Relaxed point defects in Nb2Si (P6222)

Each is one defect in a periodic cell, named by the atoms that it adds and removes. Nearby atoms may have rearranged, and its site needn't be the most stable one. Unless it was free, the lattice is the bulk crystal's, which may come from another functional.

One Nb vacancy (Nb47Si24), relaxed in r2SCAN:
71
Lattice="-10.1227 0 0 5.0614 -8.7665 0 0 0 13.2231" pbc="T T T"
Nb 0 -7.222 0
Nb -2.485 -2.94 0.015
Nb -5.061 -1.491 0
Nb 0 -1.429 0
Nb -2.647 -5.909 0.067
Nb -5.03 -4.367 1.418
Nb -0.002 -4.391 1.42
Nb -7.561 -0.001 1.408
Nb -2.511 -0.006 1.425
Si -6.268 -6.568 2.141
Si 0.022 -8.765 2.184
Si -5.018 -8.736 2.152
Si -1.259 -6.578 2.215
Si -2.52 -4.381 2.23
Si 2.538 -4.403 2.179
Si -8.853 -2.192 2.197
Si -3.774 -2.183 2.199
Nb 1.286 -6.585 2.989
Nb -6.319 -2.195 2.97
Nb -1.244 -2.184 3.008
Nb -3.767 -6.565 3.06
Nb -1.276 -8.049 4.394
Nb 3.783 -8.039 4.356
Nb -6.327 -5.134 4.411
Nb -1.233 -5.131 4.418
Nb -3.822 -3.638 4.404
Nb 1.261 -3.649 4.407
Nb -8.849 -0.75 4.414
Nb -3.777 -0.737 4.41
Nb -3.791 -6.566 5.832
Nb 1.265 -6.568 5.833
Nb -6.329 -2.191 5.825
Nb -1.262 -2.185 5.831
Si -5.061 -8.753 6.612
Si -2.531 -8.76 6.617
Si 0 -8.764 6.612
Si 2.531 -8.76 6.607
Si -7.593 -4.377 6.619
Si -5.061 -4.379 6.612
Si -2.53 -4.377 6.604
Si 0 -4.373 6.612
Nb -1.265 -6.568 7.39
Nb 3.791 -6.566 7.391
Nb -3.793 -2.191 7.398
Nb 1.262 -2.185 7.392
Nb 1.276 -8.049 8.829
Nb -3.796 -5.134 8.813
Nb 1.233 -5.131 8.805
Nb -6.301 -3.638 8.82
Nb -1.261 -3.649 8.816
Nb -1.273 -0.75 8.809
Nb -6.346 -0.737 8.813
Nb -3.783 -8.039 8.867
Nb -1.286 -6.585 10.234
Nb 3.767 -6.565 10.163
Nb 1.244 -2.184 10.215
Nb -3.804 -2.195 10.253
Si -0.022 -8.765 11.039
Si 1.259 -6.578 11.008
Si -2.538 -4.403 11.044
Si 2.52 -4.381 10.993
Si -6.348 -2.183 11.024
Si -1.27 -2.192 11.026
Si 5.018 -8.736 11.071
Si -3.854 -6.568 11.082
Nb -5.093 -4.367 11.805
Nb 0.002 -4.391 11.803
Nb -7.612 -0.006 11.798
Nb -2.562 -0.001 11.815
Nb 2.647 -5.909 13.156
Nb -7.637 -2.94 13.208

One Si vacancy (Nb48Si23), relaxed in r2SCAN:
71
Lattice="-10.1227 0 0 5.0614 -8.7665 0 0 0 13.2231" pbc="T T T"
Nb -0.002 -7.297 0.005
Nb -2.531 -5.867 0
Nb 2.531 -5.857 0
Nb -7.592 -2.9 0
Nb -2.531 -2.909 0
Nb 0.002 -1.47 0.005
Nb -5.061 -4.383 1.423
Nb 0 -4.383 1.426
Nb -7.592 0 1.431
Nb -2.531 0 1.426
Si -5.052 -8.763 2.226
Si -1.267 -6.579 2.212
Si 3.797 -6.576 2.199
Si -2.529 -4.382 2.207
Si 2.529 -4.384 2.207
Si -8.855 -2.188 2.212
Si -3.797 -2.191 2.199
Si -5.071 -0.004 2.226
Nb -3.798 -6.561 3.009
Nb 1.268 -6.578 2.994
Nb -6.324 -2.205 3.009
Nb -1.268 -2.188 2.994
Nb -1.302 -8.022 4.44
Nb 3.773 -8.02 4.413
Nb -6.313 -5.13 4.403
Nb -1.241 -5.121 4.412
Nb -3.81 -3.637 4.403
Nb 1.241 -3.646 4.412
Nb -8.821 -0.744 4.44
Nb -3.773 -0.747 4.413
Nb -3.743 -6.645 5.85
Nb 1.266 -6.567 5.833
Nb -1.266 -2.2 5.833
Nb -6.38 -2.122 5.85
Si -7.592 -4.365 6.612
Si -5.061 -4.383 6.586
Si -2.531 -4.402 6.612
Si 0 -4.383 6.637
Si -10.098 0 6.612
Si -5.086 0 6.612
Si -2.531 0 6.612
Nb -6.328 -6.567 7.39
Nb -1.319 -6.645 7.373
Nb -3.795 -2.2 7.39
Nb -8.804 -2.122 7.373
Nb -3.76 -8.022 8.783
Nb 1.288 -8.02 8.81
Nb -3.821 -5.121 8.811
Nb 1.251 -5.13 8.82
Nb -6.302 -3.646 8.811
Nb -1.251 -3.637 8.82
Nb -6.363 -0.744 8.783
Nb -1.288 -0.747 8.81
Nb -1.263 -6.561 10.214
Nb 3.793 -6.578 10.229
Nb -3.793 -2.188 10.229
Nb 1.263 -2.205 10.214
Si -0.01 -8.763 10.997
Si -3.794 -6.579 11.011
Si 1.265 -6.576 11.024
Si -2.532 -4.382 11.016
Si 2.532 -4.384 11.016
Si -6.329 -2.188 11.011
Si -1.265 -2.191 11.024
Si -10.113 -0.004 10.997
Nb -5.061 -4.383 11.797
Nb 0 -4.383 11.801
Nb -7.592 0 11.792
Nb -2.531 0 11.797
Nb -5.06 -7.297 13.218
Nb -5.063 -1.47 13.218
